Relaxed structures from a DFT study of these cases:
- Sc in place of one Si atom in the top plane of the Si-terminated CoSi2(111) surface
- Sc in place of one Si atom 1.5 Å below the Si-terminated CoSi2(111) surface
- Sc in place of one Si atom 4.5 Å below the Si-terminated CoSi2(111) surface
- Sc in place of one Si atom 6.1 Å below the Si-terminated CoSi2(111) surface

They can include metastable forms, forms that only their symmetry keeps from distorting, and reference structures, such as a clean host or a free molecule. Many lattices were held, and may come from another functional. Learned potentials proposed many of the starting structures, and made any amorphous part.

A slab (16 Co, 1 Sc and 31 Si atoms), relaxed in rev-vdW-DF2 with the first 12 atoms held:
48
Lattice="7.5604 0 0 -3.7802 6.5475 0 0 0 24.3" pbc="T T F"
Si 0 2.183 5.5
Si 3.78 2.183 5.5
Si -1.89 5.456 5.5
Si 1.89 5.456 5.5
Co 1.89 1.091 6.272
Co 5.67 1.091 6.272
Co 0 4.365 6.272
Co 3.78 4.365 6.272
Si 0 0 7.043
Si 3.78 0 7.043
Si -1.89 3.274 7.043
Si 1.89 3.274 7.043
Si 1.891 1.091 8.562
Si 5.669 1.091 8.562
Si 0 4.366 8.562
Si 3.78 4.365 8.568
Co 0 0.003 9.365
Co 3.78 0 9.374
Co -1.888 3.272 9.365
Co 1.888 3.272 9.364
Si 0 2.182 10.117
Si 3.78 2.187 10.121
Si -1.895 5.454 10.121
Si 1.894 5.454 10.121
Si 3.78 0 11.677
Si 1.892 3.275 11.673
Si 5.667 3.275 11.673
Si 3.78 6.544 11.673
Co -0.001 2.182 12.44
Co 3.779 2.188 12.44
Co -1.896 5.453 12.44
Co 1.895 5.453 12.44
Si 1.903 1.083 13.207
Si 5.656 1.083 13.207
Si -0.001 4.38 13.207
Si 3.779 4.365 13.233
Si -0.002 2.183 14.723
Si 3.779 2.157 14.766
Si -1.869 5.469 14.766
Si 1.868 5.468 14.765
Co 1.852 1.113 15.509
Co 5.706 1.112 15.508
Co -0.001 4.323 15.509
Co 3.78 4.365 15.519
Si -0.001 0.004 16.216
Si -1.886 3.271 16.215
Si 1.885 3.272 16.216
Sc 3.779 0 16.641

A slab (16 Co, 1 Sc and 31 Si atoms), relaxed in rev-vdW-DF2 with the first 12 atoms held:
48
Lattice="7.5604 0 0 -3.7802 6.5475 0 0 0 24.3" pbc="T T F"
Si 0 2.183 5.5
Si 3.78 2.183 5.5
Si -1.89 5.456 5.5
Si 1.89 5.456 5.5
Co 1.89 1.091 6.272
Co 5.67 1.091 6.272
Co 0 4.365 6.272
Co 3.78 4.365 6.272
Si 0 0 7.043
Si 3.78 0 7.043
Si -1.89 3.274 7.043
Si 1.89 3.274 7.043
Si 1.89 1.096 8.566
Si 5.671 1.091 8.562
Si 0.004 4.363 8.566
Si 3.777 4.363 8.566
Co -1.89 3.277 9.358
Co 1.891 3.274 9.36
Co -3.777 6.546 9.357
Co -0.003 6.546 9.358
Si -0.003 2.181 10.121
Si 3.784 2.18 10.121
Si -1.89 5.456 10.117
Si 1.891 5.46 10.121
Si -1.89 3.277 11.679
Si 1.89 3.274 11.679
Si -3.777 6.546 11.679
Si -0.003 6.546 11.679
Co 0.002 2.184 12.427
Co 3.779 2.184 12.427
Co -1.89 5.456 12.427
Co 1.89 5.454 12.427
Si 1.891 1.112 13.243
Si 5.671 1.091 13.209
Si 0.018 4.355 13.242
Si 3.763 4.355 13.243
Si -0.006 2.179 14.732
Si 3.787 2.179 14.732
Si 1.891 5.464 14.732
Sc -1.89 5.456 14.973
Co 5.671 1.091 15.512
Co 1.891 1.244 15.654
Co 0.133 4.289 15.655
Co 3.648 4.288 15.654
Si 3.88 0.057 16.296
Si 7.462 0.057 16.297
Si 5.671 3.159 16.297
Si 1.891 3.273 16.599

A slab (16 Co, 1 Sc and 31 Si atoms), relaxed in rev-vdW-DF2 with the first 12 atoms held:
48
Lattice="7.5604 0 0 -3.7802 6.5475 0 0 0 24.3" pbc="T T F"
Si 0 2.183 5.5
Si 3.78 2.183 5.5
Si -1.89 5.456 5.5
Si 1.89 5.456 5.5
Co 1.89 1.091 6.272
Co 5.67 1.091 6.272
Co 0 4.365 6.272
Co 3.78 4.365 6.272
Si 0 0 7.043
Si 3.78 0 7.043
Si -1.89 3.274 7.043
Si 1.89 3.274 7.043
Si 1.874 1.083 8.559
Si 5.661 1.097 8.561
Si 0.01 4.36 8.559
Si 3.779 4.379 8.563
Co 7.541 0.014 9.37
Co -1.884 3.295 9.374
Co 1.899 3.262 9.351
Co -0.019 6.536 9.358
Si 3.785 2.175 10.109
Si 1.878 5.449 10.131
Si 0.005 2.195 10.156
Si -1.913 5.477 10.181
Si 7.52 0.039 11.67
Si 1.948 3.231 11.658
Si -1.864 3.347 11.691
Si -0.045 6.509 11.676
Co 3.878 2.143 12.406
Co 1.834 5.395 12.424
Co 0.02 2.267 12.484
Co -1.987 5.527 12.517
Si 5.763 1.038 13.203
Si 3.759 4.316 13.245
Si 1.942 1.16 13.27
Si -0.159 4.437 13.39
Si 1.852 5.357 14.644
Si 4.024 2.082 14.653
Si 0.087 2.234 14.804
Sc -2.389 5.766 15.247
Co 5.873 0.961 15.548
Co 2.124 1.532 15.616
Co 3.51 4.035 15.626
Co -0.071 4.472 15.714
Si 3.826 0.118 16.221
Si 5.682 3.189 16.174
Si 1.587 3.362 16.729
Si 2.417 5.687 16.991

A slab (16 Co, 1 Sc and 31 Si atoms), relaxed in rev-vdW-DF2 with the first 12 atoms held:
48
Lattice="7.5604 0 0 -3.7802 6.5475 0 0 0 24.3" pbc="T T F"
Si 0 2.183 5.5
Si 3.78 2.183 5.5
Si -1.89 5.456 5.5
Si 1.89 5.456 5.5
Co 1.89 1.091 6.272
Co 5.67 1.091 6.272
Co 0 4.365 6.272
Co 3.78 4.365 6.272
Si 0 0 7.043
Si 3.78 0 7.043
Si -1.89 3.274 7.043
Si 1.89 3.274 7.043
Si 1.886 1.089 8.573
Si 5.674 1.089 8.573
Si 0 4.365 8.585
Si 3.78 4.369 8.573
Co 0 0 9.326
Co 3.78 0.007 9.366
Co 1.896 3.27 9.366
Co 5.664 3.27 9.366
Si 0 2.207 10.15
Si 3.78 2.182 10.162
Si -1.868 5.444 10.15
Si 1.868 5.443 10.15
Si 3.78 0.02 11.692
Si 1.907 3.263 11.692
Si 5.652 3.263 11.692
Sc 0 0 11.801
Co 3.78 2.182 12.488
Co 0 2.317 12.572
Co -1.774 5.389 12.572
Co 1.773 5.389 12.572
Si 1.938 1.119 13.38
Si 5.622 1.119 13.38
Si 3.78 4.309 13.38
Si 0 4.364 13.53
Si 0 2.173 14.902
Si 3.78 2.182 14.856
Si -1.898 5.46 14.902
Si 1.898 5.46 14.902
Co 1.898 1.095 15.676
Co 5.663 1.095 15.676
Co 3.78 4.355 15.676
Co 0 4.365 15.766
Si 3.78 0.013 16.395
Si 1.902 3.266 16.395
Si 5.658 3.266 16.395
Si -3.78 6.547 16.397

A slab (16 Co, 1 Sc and 31 Si atoms), relaxed in rev-vdW-DF2 with the first 12 atoms held:
48
Lattice="7.5604 0 0 -3.7802 6.5475 0 0 0 24.3" pbc="T T F"
Si 0 2.183 5.5
Si 3.78 2.183 5.5
Si -1.89 5.456 5.5
Si 1.89 5.456 5.5
Co 1.89 1.091 6.272
Co 5.67 1.091 6.272
Co 0 4.365 6.272
Co 3.78 4.365 6.272
Si 0 0 7.043
Si 3.78 0 7.043
Si -1.89 3.274 7.043
Si 1.89 3.274 7.043
Si 1.89 1.091 8.488
Si 5.67 1.14 8.555
Si -0.042 4.341 8.555
Si 3.822 4.341 8.555
Co 0.098 0.057 9.381
Co 3.682 0.057 9.381
Co 1.89 3.161 9.381
Co -1.89 3.274 9.431
Si -0.019 2.194 10.23
Si 3.799 2.194 10.23
Si -1.89 5.436 10.23
Sc 1.89 5.457 10.161
Si 0.022 0.014 11.8
Si 3.757 0.014 11.8
Si 1.89 3.249 11.8
Si -1.891 3.275 11.76
Co -0.015 2.191 12.556
Co 3.793 2.191 12.556
Co -1.891 5.441 12.556
Co 1.889 5.457 12.633
Si 1.889 1.092 13.308
Si 5.669 1.091 13.353
Si 0 4.367 13.353
Si 3.778 4.367 13.353
Si -0.012 2.191 14.874
Si 3.789 2.19 14.874
Si -1.892 5.446 14.874
Si 1.888 5.458 14.929
Co 1.888 1.093 15.603
Co 5.668 1.098 15.671
Co -0.006 4.364 15.671
Co 3.783 4.364 15.671
Si 0.012 0.01 16.327
Si 3.764 0.01 16.327
Si 1.888 3.26 16.328
Si -1.892 3.276 16.363
